Relaxed structures from a DFT study of O2 on N's site in free-standing monolayer h-BN

They can include metastable forms and reference structures, such as a clean host or a free molecule. Learned potentials proposed many of the starting structures, and made any amorphous part.

A slab (B81N80O2, charge -1), relaxed in HSE06:
163
Lattice="22.4557 0 0 -11.2278 19.4472 0 0 0 16" pbc="T T F"
O -0.269 1.282 6.91
B 22.379 0.029 7.427
N -10.007 18.786 7.631
N 11.229 16.576 7.699
B -9.996 17.34 7.696
N -1.182 3.568 7.838
B -1.225 6.476 7.849
N -3.721 7.914 7.849
N -1.232 7.928 7.833
B -2.479 8.641 7.836
N -4.978 10.084 7.848
N -2.486 10.089 7.843
B -6.225 10.807 7.848
B -3.733 10.809 7.85
N 11.239 12.246 7.834
N 13.732 12.25 7.818
N -6.232 12.253 7.839
B -7.48 12.98 7.822
B 9.991 12.971 7.849
B 12.484 12.975 7.802
N -7.487 14.423 7.819
N 9.988 14.407 7.82
N 12.481 14.415 7.76
B 11.233 15.142 7.756
B -8.737 15.155 7.784
N -8.745 16.597 7.784
B 9.976 17.29 7.797
N 9.962 18.704 7.76
B -2.421 4.273 7.885
N -2.46 5.742 7.851
N 17.498 5.747 7.939
N 0.022 5.774 7.905
B -3.704 6.46 7.876
N 1.261 7.935 7.912
N 16.24 7.916 7.904
B -4.967 8.635 7.864
B 0.011 8.647 7.868
B 2.505 8.649 7.945
B 14.993 8.638 7.909
N 0.008 10.093 7.875
N 2.504 10.093 7.931
N 9.995 10.083 7.933
N 12.49 10.083 7.893
N 14.985 10.083 7.866
B -1.24 10.81 7.869
B 1.255 10.811 7.912
B 8.745 10.806 7.933
B 11.242 10.806 7.885
B 13.737 10.807 7.857
N 8.743 12.245 7.899
N -3.739 12.254 7.869
N -1.244 12.254 7.902
N 1.252 12.253 7.94
B -4.987 12.978 7.864
B -2.493 12.975 7.906
B 0.003 12.973 7.944
B 7.494 12.966 7.929
N -4.993 14.421 7.894
N 7.49 14.402 7.94
B -6.244 15.149 7.874
B 8.738 15.127 7.891
N -6.251 16.59 7.922
N 8.734 16.556 7.916
B -7.507 17.322 7.893
B 2.43 0.047 8.004
B -1.029 2.044 8
N 18.763 3.581 8.008
B 0.017 4.322 7.984
B 17.521 4.298 8.015
N 2.511 5.779 8.047
N 14.998 5.755 8.023
B 1.261 6.488 7.954
B 13.75 6.476 8.022
B 16.252 6.468 7.954
N 3.755 7.933 7.999
N 6.25 7.926 8.047
N 8.747 7.923 8.042
N 11.245 7.921 8.006
N 13.743 7.919 7.959
B 5.001 8.647 8.005
B 7.497 8.644 8.019
B 9.996 8.643 7.994
B 12.495 8.641 7.952
N 5 10.089 7.97
N 7.497 10.085 7.969
B 3.751 10.809 7.953
B 6.248 10.806 7.963
N 3.748 12.25 7.964
N 6.245 12.245 7.952
B 2.5 12.971 7.973
B 4.997 12.968 7.973
N -2.497 14.417 7.954
N 0 14.414 7.997
N 2.498 14.41 8.018
N 4.994 14.406 8.005
B -3.747 15.14 7.954
B -1.249 15.135 8.008
B 1.25 15.132 8.038
B 3.748 15.129 8.041
B 6.245 15.126 7.997
N -3.751 16.579 8.019
N 6.242 16.561 8.045
B -5.005 17.304 8.018
B 7.494 17.285 8.012
N -7.524 18.758 8.009
B 8.75 19.445 8.003
B 4.956 0.014 8.129
B 18.8 2.133 8.123
B 16.265 2.151 8.147
N 13.748 3.599 8.141
N 16.255 3.593 8.096
B 12.499 4.318 8.134
B 15.008 4.312 8.089
N 4.999 5.768 8.144
N 9.996 5.762 8.123
N 12.496 5.76 8.08
B 3.751 6.49 8.063
B 6.245 6.483 8.115
B 8.745 6.482 8.106
B 11.247 6.48 8.071
N -1.251 16.574 8.071
N 1.249 16.571 8.097
N 3.747 16.566 8.096
B -2.502 17.296 8.081
B 0 17.292 8.113
B 2.501 17.289 8.124
B 5 17.287 8.104
N -5.01 18.74 8.111
N -2.502 18.735 8.145
N 7.494 18.714 8.075
B 6.262 19.443 8.144
B 7.47 0.007 8.161
B 9.978 0.004 8.174
B 12.484 0.001 8.178
B 14.988 -0.001 8.173
N 7.476 1.446 8.21
N 9.984 1.444 8.201
N 12.489 1.442 8.191
N 14.997 1.438 8.176
N 17.509 1.432 8.158
N 20.031 1.411 8.159
N 4.964 1.45 8.229
B 6.218 2.164 8.231
B 8.73 2.162 8.209
B 11.239 2.161 8.193
B 13.749 2.157 8.173
N 1.265 3.643 8.226
N 6.239 3.606 8.24
N 8.74 3.604 8.204
N 11.243 3.602 8.174
B 2.496 4.337 8.182
B 4.985 4.323 8.228
B 7.488 4.322 8.201
B 9.992 4.321 8.169
N 7.496 5.765 8.151
N 0.002 18.731 8.163
N 2.503 18.728 8.168
N 5.002 18.723 8.157
B 3.696 2.162 8.304
N 3.741 3.61 8.288
N 2.437 1.45 8.371
B 1.19 2.229 8.568
O 0.01 1.771 9.09

A slab (B81N80O2, charge +1), relaxed in rev-vdW-DF2:
163
Lattice="22.5838 0 0 -11.2919 19.5581 0 0 0 16" pbc="T T F"
B 10.041 0.002 7.137
B 12.547 0.002 7.116
B 15.053 0.002 7.133
N 12.548 1.45 7.122
N 15.056 1.45 7.131
B 11.295 2.176 7.138
B 13.8 2.176 7.122
B 16.304 2.177 7.146
N 11.293 3.624 7.142
N 13.801 3.623 7.118
N 16.31 3.623 7.133
B 12.547 4.349 7.125
B 15.052 4.349 7.116
B 17.557 4.351 7.145
N 12.547 5.796 7.12
N 15.055 5.796 7.103
N 17.564 5.794 7.121
B 11.293 6.521 7.14
B 13.8 6.521 7.104
B 16.307 6.521 7.1
B 18.816 6.521 7.127
N -3.764 7.966 7.095
N -1.256 7.966 7.129
N 11.292 7.969 7.134
N 13.801 7.968 7.096
N 16.31 7.968 7.082
B -5.021 8.692 7.078
B -2.511 8.693 7.097
B 0 8.693 7.137
B 12.546 8.692 7.112
B 15.054 8.692 7.083
N -5.019 10.14 7.065
N -2.51 10.139 7.074
N 0 10.139 7.106
N 2.509 10.139 7.149
N 10.037 10.141 7.15
N 12.546 10.141 7.112
N 15.055 10.141 7.079
B -3.765 10.864 7.064
B -1.255 10.865 7.081
B 1.255 10.865 7.116
B 11.292 10.863 7.135
B 13.8 10.863 7.099
B 16.309 10.863 7.071
N -6.275 12.314 7.077
N -3.765 12.313 7.061
N -1.255 12.313 7.068
N 1.255 12.313 7.097
N 3.765 12.314 7.133
N 11.291 12.314 7.146
N 13.8 12.314 7.111
B -5.019 13.035 7.074
B -2.509 13.037 7.065
B 0 13.038 7.079
B 2.51 13.038 7.111
B 5.019 13.038 7.145
B 12.546 13.033 7.141
B 15.055 13.034 7.103
N -7.531 14.487 7.128
N -5.02 14.486 7.091
N -2.511 14.488 7.073
N 0 14.488 7.077
N 2.51 14.488 7.104
N 5.02 14.488 7.143
B -6.272 15.203 7.124
B -3.764 15.209 7.092
B -1.254 15.211 7.08
B 1.255 15.212 7.091
B 3.764 15.211 7.124
N -3.766 16.662 7.121
N -1.256 16.662 7.095
N 1.255 16.662 7.096
N 3.766 16.662 7.126
B -2.507 17.385 7.12
B 0.001 17.386 7.1
B 2.509 17.386 7.112
N -2.51 18.836 7.148
N 0 18.835 7.114
N 2.51 18.835 7.117
B 7.536 0.002 7.195
B 17.558 0.002 7.183
N 7.534 1.451 7.222
N 10.04 1.45 7.154
N 17.565 1.45 7.176
B 8.793 2.178 7.193
B 18.803 2.181 7.204
N 8.785 3.624 7.205
N 18.819 3.621 7.188
B 7.537 4.353 7.249
B 10.041 4.35 7.171
B 20.063 4.352 7.215
N -2.51 5.791 7.17
N -0.003 5.796 7.225
N 7.53 5.797 7.238
N 10.038 5.797 7.169
B -1.258 6.524 7.171
B 1.254 6.524 7.236
B 8.786 6.522 7.196
N 1.254 7.966 7.183
N 3.763 7.965 7.223
N 6.274 7.968 7.219
N 8.783 7.969 7.182
B 2.51 8.693 7.185
B 5.02 8.693 7.207
B 7.53 8.693 7.192
B 10.038 8.693 7.154
N 5.019 10.14 7.176
N 7.528 10.141 7.175
B 3.764 10.865 7.153
B 6.274 10.865 7.171
B 8.783 10.864 7.163
N 6.274 12.314 7.16
N 8.783 12.314 7.165
B 7.528 13.036 7.167
B 10.037 13.034 7.166
N 7.53 14.489 7.176
N 10.038 14.488 7.188
N 12.545 14.487 7.17
B 6.273 15.21 7.165
B 8.782 15.207 7.195
B 11.29 15.202 7.2
B 13.799 15.203 7.17
N -8.787 16.663 7.218
N -6.274 16.657 7.161
N 6.276 16.663 7.174
N 8.786 16.665 7.221
N 11.291 16.662 7.243
B -7.523 17.363 7.213
B -5.015 17.38 7.164
B 5.017 17.385 7.152
B 7.524 17.381 7.206
N -5.02 18.836 7.215
N 5.02 18.836 7.154
N 7.53 18.836 7.217
N 20.075 1.447 7.252
N 5.032 1.451 7.337
B 6.297 2.182 7.285
B 21.278 2.197 7.305
N -1.254 3.613 7.291
N 6.277 3.625 7.304
B 0.001 4.362 7.311
N 2.507 5.791 7.3
N 5.02 5.796 7.301
B 3.765 6.522 7.277
B 6.278 6.524 7.253
B 10.035 17.374 7.255
B 12.542 17.37 7.269
N -10.044 18.845 7.35
N -7.526 18.823 7.283
N 10.04 18.845 7.294
B -6.258 19.555 7.285
B 8.768 19.555 7.257
O -0.037 1.444 7.394
N 1.235 3.637 7.433
N 3.766 3.623 7.439
B 2.498 4.354 7.402
B 5.03 4.358 7.351
B -8.766 19.494 7.398
B 11.279 19.528 7.358
B 3.831 2.203 7.461
N 2.547 1.417 7.583
B 1.243 2.223 7.77
O 1.884 1.702 8.939

A slab (B81N80O2, net moment 1 μB), relaxed in rev-vdW-DF2:
163
Lattice="22.5838 0 0 -11.2919 19.5581 0 0 0 16" pbc="T T F"
B 7.527 0.003 6.945
B 10.036 0.001 6.909
B 12.543 0 6.891
B 15.051 -0.001 6.886
N 10.039 1.449 6.919
N 12.546 1.448 6.899
N 15.053 1.447 6.895
N 17.56 1.445 6.906
N 20.064 1.439 6.937
B 8.785 2.175 6.944
B 11.292 2.174 6.912
B 13.799 2.173 6.901
B 16.306 2.172 6.905
B 18.809 2.171 6.932
N 11.294 3.623 6.92
N 13.803 3.622 6.909
N 16.312 3.62 6.916
B 10.04 4.348 6.937
B 12.548 4.347 6.917
B 15.057 4.346 6.915
B 17.568 4.343 6.935
N 10.041 5.797 6.939
N 12.549 5.796 6.922
N 15.059 5.794 6.921
N 17.569 5.79 6.939
B 11.295 6.521 6.929
B 13.804 6.52 6.922
B 16.314 6.517 6.929
N -3.76 7.961 6.934
N -1.252 7.96 6.941
N 8.786 7.97 6.939
N 11.295 7.97 6.927
N 13.804 7.969 6.923
N 16.313 7.966 6.926
B -5.015 8.689 6.926
B -2.506 8.687 6.929
B 0.001 8.688 6.937
B 2.511 8.69 6.945
B 5.021 8.694 6.944
B 7.531 8.694 6.937
B 10.04 8.694 6.929
B 12.549 8.694 6.924
B 15.058 8.693 6.923
N -5.018 10.139 6.918
N -2.509 10.137 6.914
N 0 10.137 6.913
N 2.509 10.139 6.916
N 5.02 10.142 6.918
N 7.53 10.143 6.919
N 10.039 10.143 6.921
N 12.548 10.143 6.923
N 15.057 10.142 6.922
B -6.272 10.866 6.919
B -3.763 10.863 6.913
B -1.255 10.862 6.907
B 1.254 10.863 6.907
B 3.764 10.864 6.909
B 6.274 10.865 6.912
B 8.784 10.867 6.916
B 11.293 10.868 6.921
B 13.803 10.868 6.923
N -6.275 12.316 6.917
N -3.766 12.313 6.906
N -1.257 12.312 6.897
N 1.253 12.312 6.893
N 3.762 12.313 6.893
N 6.273 12.314 6.898
N 8.783 12.316 6.908
N 11.292 12.317 6.92
N 13.801 12.318 6.925
B -7.529 13.044 6.924
B -5.02 13.04 6.912
B -2.511 13.038 6.9
B -0.002 13.036 6.891
B 2.507 13.036 6.888
B 5.017 13.036 6.891
B 7.527 13.037 6.899
B 10.037 13.04 6.914
B 12.546 13.043 6.927
N -7.533 14.494 6.932
N -5.022 14.49 6.913
N -2.512 14.487 6.897
N -0.003 14.486 6.886
N 2.506 14.485 6.881
N 5.016 14.485 6.883
N 7.525 14.486 6.893
N 10.036 14.49 6.914
N 12.544 14.493 6.937
B -8.787 15.222 6.948
B -6.277 15.217 6.928
B -3.767 15.213 6.907
B -1.258 15.211 6.891
B 1.251 15.21 6.882
B 3.76 15.209 6.879
B 6.269 15.208 6.885
B 8.779 15.209 6.904
B 11.29 15.216 6.933
N -6.279 16.667 6.94
N -3.768 16.662 6.913
N -1.258 16.66 6.893
N 1.251 16.659 6.881
N 3.76 16.658 6.877
N 6.268 16.657 6.882
N 8.777 16.658 6.905
N 11.288 16.668 6.95
B -5.022 17.389 6.936
B -2.512 17.386 6.907
B -0.003 17.384 6.889
B 2.505 17.383 6.88
B 5.013 17.382 6.879
B 7.521 17.379 6.893
B 10.03 17.378 6.931
N -2.511 18.835 6.916
N -0.002 18.833 6.894
N 2.506 18.832 6.883
N 5.013 18.831 6.883
N 7.519 18.829 6.895
N 10.024 18.83 6.936
B 8.766 19.549 6.92
B 6.264 19.555 6.893
B 5.018 0.005 7.011
O -0.074 1.407 6.998
N 5.028 1.453 7.047
N 7.532 1.451 6.961
B 6.28 2.178 7.012
B 21.306 2.156 7.001
N 6.28 3.625 7.033
N 8.786 3.624 6.954
N 18.824 3.615 6.951
B -2.499 4.331 6.996
B 7.532 4.349 6.988
N -2.502 5.78 6.979
N 0.004 5.786 7.019
N 2.517 5.801 7.047
N 5.025 5.799 7.033
N 7.533 5.798 6.979
B -3.757 6.511 6.95
B -1.248 6.51 6.976
B 1.258 6.516 7.011
B 3.771 6.523 7.012
B 6.278 6.522 6.988
B 8.786 6.521 6.952
N 1.256 7.965 6.959
N 3.768 7.97 6.961
N 6.277 7.97 6.954
N -8.792 16.674 6.977
B -10.046 17.402 6.994
B -7.533 17.395 6.974
N -7.534 18.842 7.018
N -5.021 18.837 6.958
B 11.265 19.548 7
B 2.511 0.019 7.128
N -1.241 3.593 7.057
B 0.018 4.338 7.13
B 5.024 4.35 7.091
N -10.055 18.86 7.055
B 3.782 2.176 7.182
N 3.777 3.63 7.197
B 2.52 4.36 7.183
N 2.54 1.444 7.277
N 1.265 3.65 7.281
B 1.393 2.253 7.785
O 1.178 2.106 9.123

A slab (B81N80O2, charge -1), relaxed in rev-vdW-DF2:
163
Lattice="22.5838 0 0 -11.2919 19.5581 0 0 0 16" pbc="T T F"
O -0.278 1.287 6.903
B 21.309 2.086 7.425
N -1.225 3.563 7.626
N 18.821 3.612 7.702
B -2.479 4.301 7.695
N 20.04 1.439 7.767
B 18.814 2.162 7.802
N 16.309 3.621 7.825
B 17.575 4.336 7.761
N -2.497 5.763 7.788
N 15.056 5.797 7.841
N 17.569 5.789 7.772
B -3.749 6.495 7.796
B 16.317 6.516 7.815
N -3.757 7.952 7.838
N 16.312 7.967 7.84
B -5.011 8.683 7.847
N -10.041 18.899 7.844
B 5.022 0.002 7.946
B 7.531 0 7.935
B 10.038 -0.001 7.945
N 12.544 1.449 7.943
N 15.048 1.449 7.94
N 17.55 1.449 7.922
B 11.291 2.175 7.946
B 13.799 2.174 7.924
B 16.307 2.171 7.895
N 11.291 3.625 7.949
N 13.799 3.624 7.895
B 12.547 4.35 7.921
B 15.059 4.346 7.852
N 12.546 5.801 7.925
B -1.242 6.478 7.892
B 13.803 6.524 7.889
N -1.249 7.939 7.925
N 13.801 7.975 7.903
B -2.501 8.67 7.888
B 15.058 8.697 7.879
N -5.016 10.136 7.871
N -2.506 10.125 7.913
N 15.055 10.148 7.895
B -6.271 10.869 7.883
B -3.759 10.856 7.893
B 13.801 10.881 7.933
N -6.274 12.319 7.886
N -3.762 12.307 7.901
N 13.799 12.33 7.934
B -5.017 13.038 7.886
B -2.507 13.03 7.93
B -7.531 13.056 7.9
N -7.532 14.503 7.883
N -5.017 14.487 7.877
N -2.507 14.48 7.925
B -8.79 15.249 7.903
B -6.274 15.22 7.866
B -3.763 15.209 7.895
N -8.79 16.694 7.871
N -6.269 16.665 7.854
N -3.76 16.657 7.892
N -1.253 16.654 7.949
B -7.53 17.4 7.862
B -5.017 17.386 7.88
B -2.508 17.382 7.92
B -10.05 17.465 7.898
N -7.515 18.84 7.906
N -5.01 18.833 7.91
N -2.505 18.831 7.927
B 2.51 0.009 7.98
B 12.545 -0.001 7.968
B 15.052 0 7.998
B 17.561 0.003 8.018
B 20.073 0.011 8.012
B 0.001 0.235 8.003
N 5.033 1.449 8.026
N 7.535 1.449 7.976
N 10.039 1.449 7.952
B 6.276 2.171 8.035
B 8.783 2.174 7.979
N 8.783 3.625 8.012
B 0.001 4.262 7.995
B 10.036 4.35 7.99
N 0 5.741 8
N 10.037 5.801 8.013
B 11.291 6.527 7.977
N 11.292 7.978 7.996
B 0 8.666 8.013
B 12.547 8.704 7.957
N 0 10.122 8.018
N 12.546 10.154 7.971
B -1.252 10.849 7.966
B 11.292 10.886 8.027
N -1.254 12.302 7.97
N 11.292 12.335 8.036
B 0 13.028 8.014
B 12.544 13.069 7.978
N 0 14.478 8.005
N 12.543 14.516 7.963
B -1.254 15.205 7.959
B 1.253 15.205 8.041
B 11.292 15.265 8.031
N 1.253 16.655 8.02
N 11.291 16.707 8.023
B 0 17.381 7.976
B 2.507 17.382 8.041
N 0 18.83 7.96
N 2.504 18.831 8.004
N 5.009 18.834 8.048
N 6.274 3.621 8.106
B 7.524 4.346 8.076
N 7.527 5.797 8.109
B 1.243 6.478 8.112
B 8.78 6.524 8.071
N 1.249 7.939 8.094
N 8.782 7.975 8.091
B 2.501 8.67 8.136
B 7.525 8.697 8.135
B 10.037 8.704 8.053
N 2.505 10.126 8.124
N 7.528 10.148 8.147
N 10.038 10.154 8.07
B 1.252 10.849 8.072
B 3.759 10.856 8.15
B 8.783 10.881 8.119
N 1.253 12.302 8.067
N 3.761 12.308 8.145
N 8.785 12.331 8.134
B 2.507 13.031 8.104
B 10.039 13.069 8.094
N 2.507 14.481 8.093
N 10.041 14.517 8.106
B 3.762 15.21 8.12
N 3.759 16.658 8.095
B 5.016 17.388 8.106
B 10.049 17.467 8.133
N 7.514 18.842 8.082
N 2.545 1.439 8.213
B 3.77 2.161 8.16
B 5.01 4.336 8.192
N 2.498 5.763 8.202
N 5.016 5.788 8.199
B 3.75 6.495 8.196
B 6.267 6.515 8.159
N 3.757 7.952 8.174
N 6.271 7.967 8.162
B 5.011 8.683 8.172
N 5.016 10.136 8.17
B 6.271 10.869 8.166
N 6.274 12.32 8.173
B 5.017 13.04 8.163
B 7.53 13.057 8.164
N 5.016 14.488 8.16
N 7.531 14.505 8.173
B 6.273 15.222 8.171
B 8.789 15.251 8.152
N 6.268 16.667 8.159
N 8.789 16.696 8.165
B 7.529 17.403 8.15
N 10.04 18.902 8.165
N 3.764 3.611 8.26
B 2.481 4.3 8.284
N 1.228 3.563 8.361
B 1.277 2.087 8.563
O 0.284 1.291 9.097
